Relaxed structures from a DFT study of WF6 adsorbed on Ge(100)-(2×1), with one Cl on each dimer atom

They can include metastable forms and reference structures, such as a clean host or a free molecule. Learned potentials proposed many of the starting structures, and made any amorphous part.

A slab (Cl8F6Ge56H16W), relaxed in r2SCAN+rVV10 with the first 32 atoms held:
87
Lattice="11.3135 0 0 0 11.3135 0 0 0 32" pbc="T T F"
H 3.676 0.848 5.005
H 9.331 0.846 5
H 4.809 1.98 5.005
H 10.467 1.982 5
H 0.846 3.675 5
H 6.505 3.676 5.005
H 1.982 4.811 5
H 7.637 4.809 5.005
H 3.675 6.503 5
H 9.333 6.505 5.005
H 4.811 7.639 5
H 10.465 7.637 5.005
H 0.848 9.333 5.005
H 6.503 9.331 5
H 1.98 10.465 5.005
H 7.639 10.467 5
Ge 2.828 0 5.937
Ge 8.485 0 5.937
Ge 0 2.828 5.937
Ge 5.657 2.828 5.937
Ge 2.828 5.657 5.937
Ge 8.485 5.657 5.937
Ge 0 8.485 5.937
Ge 5.657 8.485 5.937
Ge 1.414 1.414 7.351
Ge 7.071 1.414 7.351
Ge 4.243 4.243 7.351
Ge 9.899 4.243 7.351
Ge 1.414 7.071 7.351
Ge 7.071 7.071 7.351
Ge 4.243 9.899 7.351
Ge 9.899 9.899 7.351
Ge 11.293 0.023 8.756
Ge 2.806 2.849 8.756
Ge 8.504 2.811 8.758
Ge 0.017 5.638 8.759
Ge 5.64 5.676 8.759
Ge 2.851 8.465 8.756
Ge 8.466 8.502 8.758
Ge 5.677 11.29 8.757
Ge 4.238 1.411 10.085
Ge 7.074 4.246 10.098
Ge 9.896 7.068 10.098
Ge 1.418 9.903 10.084
Ge 9.899 1.418 10.245
Ge 1.41 4.243 10.245
Ge 4.246 7.071 10.245
Ge 7.071 9.895 10.245
Ge 2.828 0 11.465
Ge 5.651 2.824 11.453
Ge 8.485 5.657 11.486
Ge 0.005 8.491 11.453
Ge 8.485 0 11.694
Ge 11.308 2.834 11.706
Ge 2.828 5.657 11.694
Ge 5.662 8.48 11.706
Ge 1.476 1.352 13.007
Ge 7 1.479 12.994
Ge 4.307 4.173 12.995
Ge 9.832 4.31 13.036
Ge 7.137 7.005 13.037
Ge 1.348 7.141 12.994
Ge 9.969 9.834 12.995
Ge 4.18 9.962 13.006
Ge 5.132 0.524 14.256
Ge 3.35 2.305 14.257
Ge 7.956 3.331 14.276
Ge 6.159 5.128 14.278
Ge 10.811 6.186 14.278
Ge 9.013 7.984 14.278
Ge 2.306 9.008 14.256
Ge 0.524 10.79 14.257
Cl 8.519 2.611 16.227
Cl 0.222 5.626 16.227
Cl 5.438 5.681 16.232
Cl 8.449 8.706 16.228
Cl 5.629 0.017 16.286
Cl 2.838 2.797 16.286
Cl 2.822 8.513 16.283
Cl 0.03 11.296 16.288
F 8.486 5.665 16.958
F 9.784 4.348 18.795
F 7.186 4.359 18.803
W 8.491 5.653 18.806
F 9.795 6.947 18.812
F 7.196 6.957 18.819
F 8.496 5.641 20.642

A slab (Cl8F6Ge56H16W), relaxed in r2SCAN+rVV10 with the first 32 atoms held:
87
Lattice="11.3135 0 0 0 11.3135 0 0 0 32" pbc="T T F"
H 3.676 0.848 5.005
H 9.331 0.846 5
H 4.809 1.98 5.005
H 10.467 1.982 5
H 0.846 3.675 5
H 6.505 3.676 5.005
H 1.982 4.811 5
H 7.637 4.809 5.005
H 3.675 6.503 5
H 9.333 6.505 5.005
H 4.811 7.639 5
H 10.465 7.637 5.005
H 0.848 9.333 5.005
H 6.503 9.331 5
H 1.98 10.465 5.005
H 7.639 10.467 5
Ge 2.828 0 5.937
Ge 8.485 0 5.937
Ge 0 2.828 5.937
Ge 5.657 2.828 5.937
Ge 2.828 5.657 5.937
Ge 8.485 5.657 5.937
Ge 0 8.485 5.937
Ge 5.657 8.485 5.937
Ge 1.414 1.414 7.351
Ge 7.071 1.414 7.351
Ge 4.243 4.243 7.351
Ge 9.899 4.243 7.351
Ge 1.414 7.071 7.351
Ge 7.071 7.071 7.351
Ge 4.243 9.899 7.351
Ge 9.899 9.899 7.351
Ge 11.293 0.023 8.756
Ge 2.806 2.849 8.756
Ge 8.505 2.811 8.758
Ge 0.017 5.637 8.758
Ge 5.64 5.676 8.758
Ge 2.851 8.465 8.756
Ge 8.466 8.502 8.758
Ge 5.677 11.29 8.756
Ge 4.239 1.41 10.084
Ge 7.074 4.245 10.098
Ge 9.896 7.067 10.098
Ge 1.418 9.903 10.084
Ge 9.899 1.418 10.245
Ge 1.411 4.242 10.244
Ge 4.246 7.07 10.245
Ge 7.071 9.895 10.245
Ge 2.828 0 11.464
Ge 5.651 2.823 11.452
Ge 8.485 5.656 11.486
Ge 0.005 8.49 11.452
Ge 8.485 0 11.694
Ge 11.309 2.833 11.706
Ge 2.829 5.656 11.693
Ge 5.662 8.48 11.706
Ge 1.477 1.351 13.006
Ge 7.001 1.479 12.993
Ge 4.308 4.172 12.994
Ge 9.833 4.309 13.036
Ge 7.138 7.004 13.036
Ge 1.349 7.141 12.994
Ge 9.969 9.834 12.994
Ge 4.18 9.961 13.006
Ge 5.133 0.523 14.256
Ge 3.352 2.304 14.256
Ge 7.956 3.329 14.277
Ge 6.159 5.127 14.277
Ge 10.812 6.185 14.277
Ge 9.015 7.982 14.277
Ge 2.305 9.008 14.256
Ge 0.524 10.79 14.256
Cl 8.516 2.604 16.226
Cl 0.221 5.627 16.228
Cl 5.437 5.685 16.228
Cl 8.457 8.702 16.23
Cl 5.628 0.011 16.284
Cl 2.841 2.798 16.285
Cl 2.817 8.514 16.285
Cl 0.03 11.3 16.285
F 8.486 5.652 16.953
F 7.188 4.349 18.801
F 9.786 4.349 18.799
W 8.486 5.648 18.801
F 7.187 6.947 18.805
F 9.785 6.947 18.805
F 8.487 5.644 20.637

A slab (Cl8F6Ge56H16W), relaxed in r2SCAN+rVV10 with the first 32 atoms held:
87
Lattice="11.3135 0 0 0 11.3135 0 0 0 32" pbc="T T F"
H 3.676 0.848 5.005
H 9.331 0.846 5
H 4.809 1.98 5.005
H 10.467 1.982 5
H 0.846 3.675 5
H 6.505 3.676 5.005
H 1.982 4.811 5
H 7.637 4.809 5.005
H 3.675 6.503 5
H 9.333 6.505 5.005
H 4.811 7.639 5
H 10.465 7.637 5.005
H 0.848 9.333 5.005
H 6.503 9.331 5
H 1.98 10.465 5.005
H 7.639 10.467 5
Ge 2.828 0 5.937
Ge 8.485 0 5.937
Ge 0 2.828 5.937
Ge 5.657 2.828 5.937
Ge 2.828 5.657 5.937
Ge 8.485 5.657 5.937
Ge 0 8.485 5.937
Ge 5.657 8.485 5.937
Ge 1.414 1.414 7.351
Ge 7.071 1.414 7.351
Ge 4.243 4.243 7.351
Ge 9.899 4.243 7.351
Ge 1.414 7.071 7.351
Ge 7.071 7.071 7.351
Ge 4.243 9.899 7.351
Ge 9.899 9.899 7.351
Ge 11.293 0.023 8.756
Ge 2.805 2.849 8.756
Ge 8.504 2.811 8.758
Ge 0.017 5.638 8.758
Ge 5.64 5.676 8.759
Ge 2.851 8.465 8.756
Ge 8.466 8.502 8.759
Ge 5.677 11.291 8.756
Ge 4.238 1.411 10.084
Ge 7.074 4.246 10.098
Ge 9.896 7.068 10.098
Ge 1.418 9.903 10.084
Ge 9.899 1.418 10.245
Ge 1.41 4.243 10.244
Ge 4.246 7.071 10.245
Ge 7.071 9.896 10.245
Ge 2.828 0 11.464
Ge 5.651 2.823 11.452
Ge 8.485 5.657 11.486
Ge 0.005 8.491 11.452
Ge 8.485 0 11.694
Ge 11.308 2.834 11.706
Ge 2.828 5.657 11.693
Ge 5.661 8.48 11.706
Ge 1.476 1.352 13.006
Ge 7 1.48 12.994
Ge 4.307 4.173 12.994
Ge 9.832 4.309 13.036
Ge 7.137 7.005 13.036
Ge 1.348 7.141 12.994
Ge 9.969 9.835 12.994
Ge 4.18 9.962 13.006
Ge 5.132 0.524 14.256
Ge 3.351 2.305 14.256
Ge 7.955 3.331 14.277
Ge 6.158 5.128 14.277
Ge 10.81 6.187 14.277
Ge 9.014 7.984 14.277
Ge 2.304 9.009 14.256
Ge 0.523 10.791 14.256
Cl 8.513 2.61 16.229
Cl 0.217 5.629 16.229
Cl 5.434 5.687 16.227
Cl 8.455 8.707 16.227
Cl 5.626 0.013 16.285
Cl 2.839 2.8 16.284
Cl 2.815 8.515 16.285
Cl 0.029 11.302 16.285
F 8.481 5.659 16.954
F 7.181 4.361 18.804
F 9.78 4.362 18.805
W 8.479 5.66 18.802
F 7.179 6.959 18.801
F 9.777 6.96 18.805
F 8.478 5.661 20.639

A slab (Cl8F6Ge56H16W), relaxed in r2SCAN+rVV10 with the first 32 atoms held:
87
Lattice="11.3135 0 0 0 11.3135 0 0 0 32" pbc="T T F"
H 3.676 0.848 5.005
H 9.331 0.846 5
H 4.809 1.98 5.005
H 10.467 1.982 5
H 0.846 3.675 5
H 6.505 3.676 5.005
H 1.982 4.811 5
H 7.637 4.809 5.005
H 3.675 6.503 5
H 9.333 6.505 5.005
H 4.811 7.639 5
H 10.465 7.637 5.005
H 0.848 9.333 5.005
H 6.503 9.331 5
H 1.98 10.465 5.005
H 7.639 10.467 5
Ge 2.828 0 5.937
Ge 8.485 0 5.937
Ge 0 2.828 5.937
Ge 5.657 2.828 5.937
Ge 2.828 5.657 5.937
Ge 8.485 5.657 5.937
Ge 0 8.485 5.937
Ge 5.657 8.485 5.937
Ge 1.414 1.414 7.351
Ge 7.071 1.414 7.351
Ge 4.243 4.243 7.351
Ge 9.899 4.243 7.351
Ge 1.414 7.071 7.351
Ge 7.071 7.071 7.351
Ge 4.243 9.899 7.351
Ge 9.899 9.899 7.351
Ge 11.292 0.02 8.757
Ge 2.81 2.848 8.758
Ge 8.503 2.809 8.758
Ge 0.021 5.637 8.757
Ge 5.637 5.675 8.758
Ge 2.848 8.464 8.757
Ge 8.465 8.507 8.757
Ge 5.676 11.296 8.758
Ge 4.244 1.417 10.096
Ge 7.069 4.241 10.096
Ge 9.901 7.073 10.088
Ge 1.412 9.898 10.088
Ge 9.897 1.415 10.243
Ge 1.416 4.243 10.243
Ge 4.242 7.069 10.243
Ge 7.07 9.902 10.244
Ge 5.656 2.829 11.479
Ge 8.488 5.66 11.459
Ge -0.001 8.486 11.465
Ge 2.825 11.311 11.459
Ge 8.482 0.003 11.701
Ge -0.001 2.829 11.694
Ge 2.83 5.655 11.701
Ge 5.656 8.486 11.695
Ge 1.477 1.348 13
Ge 7.006 1.479 13.025
Ge 4.306 4.18 13.024
Ge 9.834 4.31 13.001
Ge 7.137 7.008 13
Ge 1.35 7.135 13.007
Ge 9.962 9.837 13.007
Ge 4.175 9.964 13.001
Ge 5.128 0.514 14.27
Ge 3.338 2.303 14.269
Ge 7.971 3.356 14.27
Ge 6.182 5.146 14.269
Ge 10.79 6.18 14.259
Ge 9.007 7.963 14.259
Ge 2.304 9.009 14.259
Ge 0.522 10.791 14.259
Cl 2.711 2.832 16.258
Cl 8.594 2.829 16.261
Cl 11.308 5.671 16.283
Cl 5.654 5.773 16.259
Cl 2.814 8.491 16.283
Cl 8.497 8.482 16.282
Cl 5.655 11.207 16.262
Cl 0.003 11.302 16.282
F 5.649 2.839 17.491
F 5.72 1.002 19.331
F 3.811 2.769 19.333
W 5.648 2.839 19.329
F 7.486 2.911 19.332
F 5.576 4.676 19.332
F 5.649 2.838 21.168
